Relaxed structures from a DFT study of AlMe3 adsorbed on Cu(100), with half a layer of Cl in fourfold hollows (c(2×2))

They can include metastable forms and reference structures, such as a clean host or a free molecule. Learned potentials proposed many of the starting structures, and made any amorphous part.

A slab (AlC3Cl8Cu64H9), relaxed in r2SCAN+rVV10 with the first 32 atoms held:
85
Lattice="10.07 0 0 0 10.07 0 0 0 28" pbc="T T F"
Cu 1.259 1.259 5
Cu 3.776 1.259 5
Cu 6.294 1.259 5
Cu 8.811 1.259 5
Cu 1.259 3.776 5
Cu 3.776 3.776 5
Cu 6.294 3.776 5
Cu 8.811 3.776 5
Cu 1.259 6.294 5
Cu 3.776 6.294 5
Cu 6.294 6.294 5
Cu 8.811 6.294 5
Cu 1.259 8.811 5
Cu 3.776 8.811 5
Cu 6.294 8.811 5
Cu 8.811 8.811 5
Cu 0 0 6.78
Cu 2.518 0 6.78
Cu 5.035 0 6.78
Cu 7.553 0 6.78
Cu 0 2.518 6.78
Cu 2.518 2.518 6.78
Cu 5.035 2.518 6.78
Cu 7.553 2.518 6.78
Cu 0 5.035 6.78
Cu 2.518 5.035 6.78
Cu 5.035 5.035 6.78
Cu 7.553 5.035 6.78
Cu 0 7.553 6.78
Cu 2.518 7.553 6.78
Cu 5.035 7.553 6.78
Cu 7.553 7.553 6.78
Cu 1.258 1.258 8.582
Cu 3.776 1.259 8.569
Cu 6.295 1.257 8.581
Cu 8.812 1.259 8.569
Cu 1.259 3.776 8.569
Cu 3.777 3.776 8.59
Cu 6.294 3.776 8.568
Cu 8.812 3.776 8.584
Cu 1.257 6.296 8.581
Cu 3.776 6.294 8.568
Cu 6.297 6.297 8.58
Cu 8.812 6.293 8.569
Cu 1.259 8.812 8.568
Cu 3.776 8.812 8.583
Cu 6.293 8.812 8.569
Cu 8.811 8.811 8.584
Cu 0 -0.001 10.366
Cu 2.519 0 10.369
Cu 5.034 0 10.369
Cu 7.552 0 10.367
Cu 0 2.519 10.369
Cu 2.515 2.515 10.366
Cu 5.038 2.515 10.362
Cu 7.554 2.518 10.367
Cu 0 5.034 10.369
Cu 2.515 5.038 10.361
Cu 5.04 5.039 10.359
Cu 7.554 5.035 10.366
Cu 0.001 7.552 10.367
Cu 2.518 7.554 10.365
Cu 5.035 7.554 10.365
Cu 7.552 7.552 10.367
Cl 1.252 1.254 12.012
Cl 6.296 1.264 12.008
Cl 8.806 3.779 12.017
Cl 1.265 6.295 12.007
Cl 6.292 6.291 12.006
Cl 3.779 8.803 12.014
Cl 8.809 8.809 12.014
Cl 3.775 3.771 12.051
H 3.571 1.024 13.92
H 1.082 3.577 14.002
H 5.914 4.494 14.668
H 4.703 5.778 14.747
H 5.041 1.339 14.84
C 3.969 1.547 14.796
Al 3.546 3.463 14.774
C 1.658 3.993 14.834
H 1.511 5.076 14.826
C 4.957 4.78 15.114
H 3.51 1.065 15.666
H 1.185 3.612 15.747
H 5.136 4.881 16.191

A slab (AlC3Cl8Cu64H9), relaxed in r2SCAN+rVV10 with the first 32 atoms held:
85
Lattice="10.07 0 0 0 10.07 0 0 0 28" pbc="T T F"
Cu 1.259 1.259 5
Cu 3.776 1.259 5
Cu 6.294 1.259 5
Cu 8.811 1.259 5
Cu 1.259 3.776 5
Cu 3.776 3.776 5
Cu 6.294 3.776 5
Cu 8.811 3.776 5
Cu 1.259 6.294 5
Cu 3.776 6.294 5
Cu 6.294 6.294 5
Cu 8.811 6.294 5
Cu 1.259 8.811 5
Cu 3.776 8.811 5
Cu 6.294 8.811 5
Cu 8.811 8.811 5
Cu 0 0 6.78
Cu 2.518 0 6.78
Cu 5.035 0 6.78
Cu 7.553 0 6.78
Cu 0 2.518 6.78
Cu 2.518 2.518 6.78
Cu 5.035 2.518 6.78
Cu 7.553 2.518 6.78
Cu 0 5.035 6.78
Cu 2.518 5.035 6.78
Cu 5.035 5.035 6.78
Cu 7.553 5.035 6.78
Cu 0 7.553 6.78
Cu 2.518 7.553 6.78
Cu 5.035 7.553 6.78
Cu 7.553 7.553 6.78
Cu 1.259 1.261 8.583
Cu 3.776 1.26 8.569
Cu 6.294 1.259 8.584
Cu 8.811 1.26 8.568
Cu 1.259 3.777 8.57
Cu 3.778 3.775 8.583
Cu 6.294 3.777 8.569
Cu 8.81 3.775 8.583
Cu 1.259 6.294 8.589
Cu 3.776 6.293 8.569
Cu 6.293 6.293 8.584
Cu 8.811 6.293 8.568
Cu 1.259 8.811 8.567
Cu 3.779 8.814 8.58
Cu 6.293 8.811 8.569
Cu 8.808 8.814 8.58
Cu -0.001 0.002 10.363
Cu 2.517 0.001 10.364
Cu 5.034 0 10.367
Cu 7.552 0.001 10.366
Cu 0.001 2.518 10.37
Cu 2.517 2.518 10.37
Cu 5.035 2.518 10.368
Cu 7.553 2.518 10.368
Cu 2.519 5.033 10.366
Cu 5.035 5.036 10.37
Cu 7.551 5.036 10.369
Cu 10.067 5.033 10.364
Cu 2.52 7.556 10.36
Cu 5.036 7.551 10.368
Cu 7.55 7.551 10.367
Cu 10.065 7.557 10.359
Cl 1.258 1.244 12.011
Cl 6.291 1.259 12.015
Cl 3.78 3.781 12.017
Cl 8.807 3.78 12.012
Cl 1.25 6.291 12.048
Cl 6.293 6.296 12.021
Cl 3.773 8.809 12.006
Cl 8.809 8.814 12.004
H 1.394 3.525 13.77
H 3.773 6.244 14.221
H 8.899 6.638 14.447
C 1.105 3.936 14.742
Al 1.277 5.891 14.783
H 3.083 7.753 14.823
H 9.901 8.045 14.821
H 0.089 3.588 14.945
C 3.07 6.667 14.947
C 9.744 6.987 15.049
H 1.769 3.466 15.475
H 3.492 6.455 15.936
H 9.416 6.935 16.094

A slab (AlC3Cl8Cu64H9), relaxed in r2SCAN+rVV10 with the first 32 atoms held:
85
Lattice="10.07 0 0 0 10.07 0 0 0 28" pbc="T T F"
Cu 1.259 1.259 5
Cu 3.776 1.259 5
Cu 6.294 1.259 5
Cu 8.811 1.259 5
Cu 1.259 3.776 5
Cu 3.776 3.776 5
Cu 6.294 3.776 5
Cu 8.811 3.776 5
Cu 1.259 6.294 5
Cu 3.776 6.294 5
Cu 6.294 6.294 5
Cu 8.811 6.294 5
Cu 1.259 8.811 5
Cu 3.776 8.811 5
Cu 6.294 8.811 5
Cu 8.811 8.811 5
Cu 0 0 6.78
Cu 2.518 0 6.78
Cu 5.035 0 6.78
Cu 7.553 0 6.78
Cu 0 2.518 6.78
Cu 2.518 2.518 6.78
Cu 5.035 2.518 6.78
Cu 7.553 2.518 6.78
Cu 0 5.035 6.78
Cu 2.518 5.035 6.78
Cu 5.035 5.035 6.78
Cu 7.553 5.035 6.78
Cu 0 7.553 6.78
Cu 2.518 7.553 6.78
Cu 5.035 7.553 6.78
Cu 7.553 7.553 6.78
Cu 1.257 1.26 8.582
Cu 3.776 1.26 8.569
Cu 6.297 1.262 8.58
Cu 8.812 1.258 8.569
Cu 1.259 3.777 8.569
Cu 3.776 3.777 8.584
Cu 6.293 3.776 8.569
Cu 8.811 3.776 8.584
Cu 1.257 6.293 8.582
Cu 3.776 6.294 8.568
Cu 6.295 6.291 8.58
Cu 8.812 6.294 8.568
Cu 1.259 8.811 8.569
Cu 3.776 8.812 8.59
Cu 6.293 8.811 8.567
Cu 8.812 8.811 8.583
Cu 0 -0.001 10.369
Cu 2.515 0.003 10.364
Cu 5.038 0.005 10.359
Cu 7.553 0 10.364
Cu 0 2.518 10.366
Cu 2.519 2.519 10.368
Cu 5.034 2.519 10.368
Cu 7.551 2.516 10.367
Cu -0.001 5.035 10.366
Cu 2.518 5.034 10.369
Cu 5.034 5.034 10.367
Cu 7.552 5.035 10.366
Cu 0 7.553 10.37
Cu 2.515 7.551 10.364
Cu 5.037 7.551 10.361
Cu 7.552 7.552 10.363
Cl 1.263 1.27 12.013
Cl 6.286 1.251 12.008
Cl 3.78 3.779 12.02
Cl 8.806 3.773 12.015
Cl 1.258 6.285 12.011
Cl 6.295 6.297 12.004
Cl 3.756 8.795 12.05
Cl 8.799 8.812 12.009
H 0.926 9.156 13.888
H 3.937 6.241 14.245
H 3.771 1.121 14.381
H 5.275 0.292 14.788
H 0.926 7.638 14.78
C 1.345 8.647 14.761
Al 3.306 8.681 14.778
H 5.358 7.084 14.872
C 4.206 0.337 15.01
C 4.274 6.987 14.974
H 0.95 9.18 15.634
H 4.114 0.688 16.045
H 4.082 6.553 15.962

A slab (AlC3Cl8Cu64H9), relaxed in r2SCAN+rVV10 with the first 32 atoms held:
85
Lattice="10.07 0 0 0 10.07 0 0 0 28" pbc="T T F"
Cu 1.259 1.259 5
Cu 3.776 1.259 5
Cu 6.294 1.259 5
Cu 8.811 1.259 5
Cu 1.259 3.776 5
Cu 3.776 3.776 5
Cu 6.294 3.776 5
Cu 8.811 3.776 5
Cu 1.259 6.294 5
Cu 3.776 6.294 5
Cu 6.294 6.294 5
Cu 8.811 6.294 5
Cu 1.259 8.811 5
Cu 3.776 8.811 5
Cu 6.294 8.811 5
Cu 8.811 8.811 5
Cu 0 0 6.78
Cu 2.518 0 6.78
Cu 5.035 0 6.78
Cu 7.553 0 6.78
Cu 0 2.518 6.78
Cu 2.518 2.518 6.78
Cu 5.035 2.518 6.78
Cu 7.553 2.518 6.78
Cu 0 5.035 6.78
Cu 2.518 5.035 6.78
Cu 5.035 5.035 6.78
Cu 7.553 5.035 6.78
Cu 0 7.553 6.78
Cu 2.518 7.553 6.78
Cu 5.035 7.553 6.78
Cu 7.553 7.553 6.78
Cu 1.26 1.259 8.583
Cu 3.778 1.259 8.569
Cu 6.294 1.259 8.583
Cu 8.812 1.259 8.567
Cu 1.259 3.777 8.569
Cu 3.774 3.774 8.581
Cu 6.294 3.776 8.568
Cu 8.813 3.776 8.582
Cu 1.258 6.294 8.583
Cu 3.777 6.294 8.568
Cu 6.293 6.294 8.59
Cu 8.812 6.294 8.569
Cu 1.259 8.811 8.569
Cu 3.774 8.814 8.581
Cu 6.294 8.812 8.568
Cu 8.813 8.812 8.582
Cu 0.002 0.001 10.364
Cu 5.037 0.001 10.368
Cu 7.551 0.002 10.366
Cu 0.002 2.517 10.364
Cu 2.52 2.519 10.367
Cu 5.037 2.517 10.368
Cu 7.551 2.516 10.366
Cu 0 5.036 10.369
Cu 2.517 5.036 10.366
Cu 5.033 5.033 10.361
Cu 7.555 5.032 10.363
Cu 0 7.552 10.369
Cu 2.517 7.552 10.366
Cu 5.033 7.555 10.361
Cu 7.555 7.556 10.363
Cu 2.52 10.069 10.367
Cl 1.27 1.258 12.014
Cl 6.287 1.258 12.019
Cl 3.781 3.788 12.007
Cl 8.811 3.757 12.007
Cl 1.258 6.295 12.013
Cl 3.783 8.8 12.007
Cl 8.809 8.829 12.007
Cl 6.332 6.292 12.054
H 6.315 3.765 14.233
H 9.237 5.47 14.303
H 9.176 7.233 14.399
H 6.168 8.713 14.362
H 4.839 4.539 14.817
Al 6.797 6.243 14.768
C 8.756 6.311 14.807
H 4.725 7.802 14.816
C 5.924 4.496 14.948
C 5.795 7.912 15.009
H 6.108 4.075 15.943
H 9.082 6.264 15.854
H 5.896 8.279 16.037

A slab (AlC3Cl8Cu64H9), relaxed in r2SCAN+rVV10 with the first 32 atoms held:
85
Lattice="10.07 0 0 0 10.07 0 0 0 28" pbc="T T F"
Cu 1.259 1.259 5
Cu 3.776 1.259 5
Cu 6.294 1.259 5
Cu 8.811 1.259 5
Cu 1.259 3.776 5
Cu 3.776 3.776 5
Cu 6.294 3.776 5
Cu 8.811 3.776 5
Cu 1.259 6.294 5
Cu 3.776 6.294 5
Cu 6.294 6.294 5
Cu 8.811 6.294 5
Cu 1.259 8.811 5
Cu 3.776 8.811 5
Cu 6.294 8.811 5
Cu 8.811 8.811 5
Cu 0 0 6.78
Cu 2.518 0 6.78
Cu 5.035 0 6.78
Cu 7.553 0 6.78
Cu 0 2.518 6.78
Cu 2.518 2.518 6.78
Cu 5.035 2.518 6.78
Cu 7.553 2.518 6.78
Cu 0 5.035 6.78
Cu 2.518 5.035 6.78
Cu 5.035 5.035 6.78
Cu 7.553 5.035 6.78
Cu 0 7.553 6.78
Cu 2.518 7.553 6.78
Cu 5.035 7.553 6.78
Cu 7.553 7.553 6.78
Cu 6.294 8.837 8.549
Cu 1.259 1.248 8.573
Cu 3.782 1.26 8.571
Cu 6.295 1.278 8.591
Cu 8.806 1.259 8.57
Cu 1.26 3.767 8.573
Cu 3.788 3.783 8.597
Cu 6.294 3.778 8.575
Cu 8.8 3.783 8.594
Cu 1.258 6.278 8.59
Cu 3.774 6.275 8.573
Cu 6.294 6.307 8.582
Cu 8.815 6.275 8.572
Cu 1.258 8.789 8.573
Cu 3.758 8.823 8.566
Cu 8.83 8.823 8.565
Cu 5.054 7.568 10.288
Cu 7.535 7.569 10.287
Cu 5.027 0.007 10.366
Cu 7.558 0.008 10.367
Cu 0.015 2.476 10.351
Cu 2.506 2.479 10.357
Cu 5.03 2.538 10.38
Cu 7.558 2.537 10.379
Cu 2.546 5.012 10.378
Cu 10.042 5.01 10.38
Cu 5.097 5.097 10.425
Cu 7.494 5.099 10.419
Cu 2.526 7.532 10.371
Cu 10.059 7.529 10.373
Cu 2.527 10.036 10.356
Cu 10.06 10.033 10.361
Cl 1.267 1.037 12.024
Cl 6.285 1.265 12.019
Cl 8.953 3.638 12.027
Cl 3.635 3.661 12.044
Cl 1.261 6.286 12.002
Cl 3.947 8.633 12.032
Cl 8.641 8.657 12.02
C 6.303 5.48 12.155
H 7.199 6.056 12.428
H 5.436 6.075 12.465
H 6.296 4.502 12.644
H 5.658 7.837 14.591
H 7.125 2.989 14.652
H 5.389 3.288 14.825
Cl 8.724 6.123 14.76
H 4.375 6.637 14.807
Al 6.683 5.507 14.867
C 5.381 6.925 15.126
C 6.38 3.609 15.157
H 6.448 3.376 16.224
H 5.312 7.19 16.186

The free adsorbate (AlC3H9), relaxed in r2SCAN+rVV10:
13
AlC3H9
Al 0.001 0.003 -0.002
C -1.867 0.567 0.097
H -2.001 1.65 0.126
H -2.353 0.153 0.987
H -2.44 0.187 -0.755
C 0.436 -1.895 -0.158
H 0.831 -2.115 -1.156
H -0.417 -2.557 0.001
H 1.223 -2.19 0.542
C 1.431 1.331 0.059
H 2.42 0.924 -0.16
H 1.249 2.157 -0.635
H 1.486 1.788 1.054

A slab (AlC3Cl8Cu64H9), relaxed in rev-vdW-DF2 with the first 32 atoms held:
85
Lattice="10.204 0 0 0 10.204 0 0 0 28.3724" pbc="T T F"
Cu 1.276 1.276 5.066
Cu 3.826 1.276 5.066
Cu 6.378 1.276 5.066
Cu 8.928 1.276 5.066
Cu 1.276 3.826 5.066
Cu 3.826 3.826 5.066
Cu 6.378 3.826 5.066
Cu 8.928 3.826 5.066
Cu 1.276 6.378 5.066
Cu 3.826 6.378 5.066
Cu 6.378 6.378 5.066
Cu 8.928 6.378 5.066
Cu 1.276 8.928 5.066
Cu 3.826 8.928 5.066
Cu 6.378 8.928 5.066
Cu 8.928 8.928 5.066
Cu 0 0 6.87
Cu 2.551 0 6.87
Cu 5.102 0 6.87
Cu 7.653 0 6.87
Cu 0 2.551 6.87
Cu 2.551 2.551 6.87
Cu 5.102 2.551 6.87
Cu 7.653 2.551 6.87
Cu 0 5.102 6.87
Cu 2.551 5.102 6.87
Cu 5.102 5.102 6.87
Cu 7.653 5.102 6.87
Cu 0 7.653 6.87
Cu 2.551 7.653 6.87
Cu 5.102 7.653 6.87
Cu 7.653 7.653 6.87
Cu 1.275 1.274 8.692
Cu 3.827 1.276 8.68
Cu 6.379 1.274 8.691
Cu 8.929 1.276 8.679
Cu 1.276 3.826 8.679
Cu 3.827 3.827 8.7
Cu 6.378 3.826 8.679
Cu 8.929 3.826 8.694
Cu 1.273 6.38 8.69
Cu 3.827 6.377 8.678
Cu 6.381 6.38 8.69
Cu 8.929 6.376 8.68
Cu 1.276 8.929 8.679
Cu 3.827 8.93 8.693
Cu 6.377 8.929 8.679
Cu 8.929 8.928 8.694
Cu 2.552 0.001 10.496
Cu 5.101 0 10.496
Cu 2.548 2.549 10.492
Cu 5.106 2.549 10.49
Cu 7.655 2.553 10.495
Cu 10.203 2.553 10.495
Cu -0.001 5.101 10.496
Cu 2.549 5.104 10.488
Cu 5.105 5.105 10.487
Cu 7.655 5.101 10.495
Cu 0.001 7.652 10.494
Cu 2.552 7.655 10.492
Cu 5.102 7.654 10.492
Cu 7.653 7.652 10.494
Cu -0.001 10.202 10.492
Cu 7.654 10.203 10.493
Cl 6.394 1.276 12.15
Cl 1.287 6.375 12.148
Cl 6.37 6.376 12.147
Cl 1.257 1.273 12.152
Cl 3.831 3.796 12.195
Cl 8.928 3.833 12.163
Cl 3.828 8.923 12.154
Cl 8.929 8.919 12.157
H 3.306 0.926 14.235
H 1.261 3.685 14.445
H 6.256 4.121 14.622
H 4.988 1.062 14.802
H 1.969 5.247 14.926
C 3.959 1.416 14.975
Al 3.791 3.381 14.964
H 5.245 5.546 14.971
C 1.987 4.164 15.123
C 5.403 4.485 15.22
H 3.647 1.028 15.961
H 1.599 4.017 16.146
H 5.726 4.448 16.275

A slab (AlC3Cl8Cu64H9), relaxed in vdW-DF2 with the first 32 atoms held:
85
Lattice="10.6168 0 0 0 10.6168 0 0 0 29.5204" pbc="T T F"
Cu 1.327 1.327 5.272
Cu 3.981 1.327 5.272
Cu 6.636 1.327 5.272
Cu 9.289 1.327 5.272
Cu 1.327 3.981 5.272
Cu 3.981 3.981 5.272
Cu 6.636 3.981 5.272
Cu 9.289 3.981 5.272
Cu 1.327 6.636 5.272
Cu 3.981 6.636 5.272
Cu 6.636 6.636 5.272
Cu 9.289 6.636 5.272
Cu 1.327 9.289 5.272
Cu 3.981 9.289 5.272
Cu 6.636 9.289 5.272
Cu 9.289 9.289 5.272
Cu 0 0 7.148
Cu 2.655 0 7.148
Cu 5.308 0 7.148
Cu 7.963 0 7.148
Cu 0 2.655 7.148
Cu 2.655 2.655 7.148
Cu 5.308 2.655 7.148
Cu 7.963 2.655 7.148
Cu 0 5.308 7.148
Cu 2.655 5.308 7.148
Cu 5.308 5.308 7.148
Cu 7.963 5.308 7.148
Cu 0 7.963 7.148
Cu 2.655 7.963 7.148
Cu 5.308 7.963 7.148
Cu 7.963 7.963 7.148
Cu 1.329 1.329 9.04
Cu 3.977 1.321 9.039
Cu 6.644 1.318 9.039
Cu 9.286 1.331 9.042
Cu 1.32 3.982 9.041
Cu 3.99 3.982 9.043
Cu 6.64 3.981 9.037
Cu 9.293 3.981 9.047
Cu 1.328 6.635 9.042
Cu 3.976 6.642 9.039
Cu 6.645 6.645 9.038
Cu 9.287 6.632 9.042
Cu 1.326 9.289 9.041
Cu 3.98 9.289 9.05
Cu 6.626 9.29 9.044
Cu 9.294 9.29 9.04
Cu 2.646 0.009 10.916
Cu 7.952 0.011 10.906
Cu 2.647 2.637 10.889
Cu 7.962 2.645 10.913
Cu 0.001 2.66 10.916
Cu 5.303 2.665 10.883
Cu 0.001 5.304 10.915
Cu 2.648 5.325 10.893
Cu 5.303 5.298 10.879
Cu 7.959 5.32 10.913
Cu 7.95 7.949 10.903
Cu 2.648 7.957 10.916
Cu 5.303 7.969 10.917
Cu 10.6 7.977 10.901
Cu 5.303 10.612 10.916
Cu 10.599 10.601 10.897
Cl 6.513 1.424 12.647
Cl 9.231 4 12.645
Cl 1.179 1.228 12.651
Cl 3.724 3.964 12.688
Cl 6.477 6.541 12.65
Cl 1.214 6.734 12.651
Cl 3.936 9.306 12.656
Cl 9.065 9.274 12.66
H 3.657 1.369 15.047
H 0.815 3.108 15.018
H 0.894 4.878 15.021
H 3.85 6.392 15.21
H 5.195 2.157 15.435
Al 3.247 3.887 15.549
C 1.265 3.974 15.514
H 5.328 5.456 15.485
C 4.132 2.117 15.693
C 4.281 5.564 15.785
H 0.874 3.991 16.539
H 4.064 1.734 16.719
H 4.279 5.876 16.836

A slab (Cl8Cu64), relaxed in vdW-DF2 with the first 32 atoms held:
72
Lattice="10.6168 0 0 0 10.6168 0 0 0 29.5204" pbc="T T F"
Cu 1.327 1.327 5.272
Cu 3.981 1.327 5.272
Cu 6.636 1.327 5.272
Cu 9.289 1.327 5.272
Cu 1.327 3.981 5.272
Cu 3.981 3.981 5.272
Cu 6.636 3.981 5.272
Cu 9.289 3.981 5.272
Cu 1.327 6.636 5.272
Cu 3.981 6.636 5.272
Cu 6.636 6.636 5.272
Cu 9.289 6.636 5.272
Cu 1.327 9.289 5.272
Cu 3.981 9.289 5.272
Cu 6.636 9.289 5.272
Cu 9.289 9.289 5.272
Cu 0 0 7.148
Cu 2.655 0 7.148
Cu 5.308 0 7.148
Cu 7.963 0 7.148
Cu 0 2.655 7.148
Cu 2.655 2.655 7.148
Cu 5.308 2.655 7.148
Cu 7.963 2.655 7.148
Cu 0 5.308 7.148
Cu 2.655 5.308 7.148
Cu 5.308 5.308 7.148
Cu 7.963 5.308 7.148
Cu 0 7.963 7.148
Cu 2.655 7.963 7.148
Cu 5.308 7.963 7.148
Cu 7.963 7.963 7.148
Cu 1.327 1.328 9.042
Cu 3.983 1.327 9.04
Cu 6.636 1.327 9.042
Cu 9.291 1.327 9.04
Cu 1.329 3.981 9.04
Cu 3.982 3.982 9.043
Cu 6.637 3.981 9.04
Cu 9.289 3.982 9.042
Cu 1.327 6.636 9.042
Cu 3.983 6.635 9.04
Cu 6.636 6.636 9.042
Cu 9.291 6.636 9.04
Cu 1.329 9.29 9.04
Cu 3.981 9.29 9.042
Cu 6.637 9.29 9.04
Cu 9.29 9.29 9.043
Cu 0.002 0.001 10.905
Cu 5.311 0.002 10.905
Cu 0.004 2.651 10.904
Cu 2.656 2.656 10.905
Cu 5.312 2.652 10.905
Cu 7.966 2.656 10.905
Cu 0.003 5.311 10.904
Cu 2.657 5.306 10.905
Cu 5.31 5.31 10.905
Cu 7.966 5.306 10.904
Cu 0.004 7.96 10.905
Cu 2.657 7.965 10.905
Cu 5.312 7.96 10.904
Cu 7.965 7.964 10.905
Cu 2.658 10.614 10.904
Cu 7.966 10.615 10.905
Cl 1.353 1.311 12.649
Cl 6.667 1.328 12.649
Cl 4.003 3.971 12.648
Cl 9.326 3.976 12.649
Cl 1.358 6.636 12.649
Cl 6.662 6.619 12.649
Cl 4.018 9.285 12.649
Cl 9.31 9.279 12.649
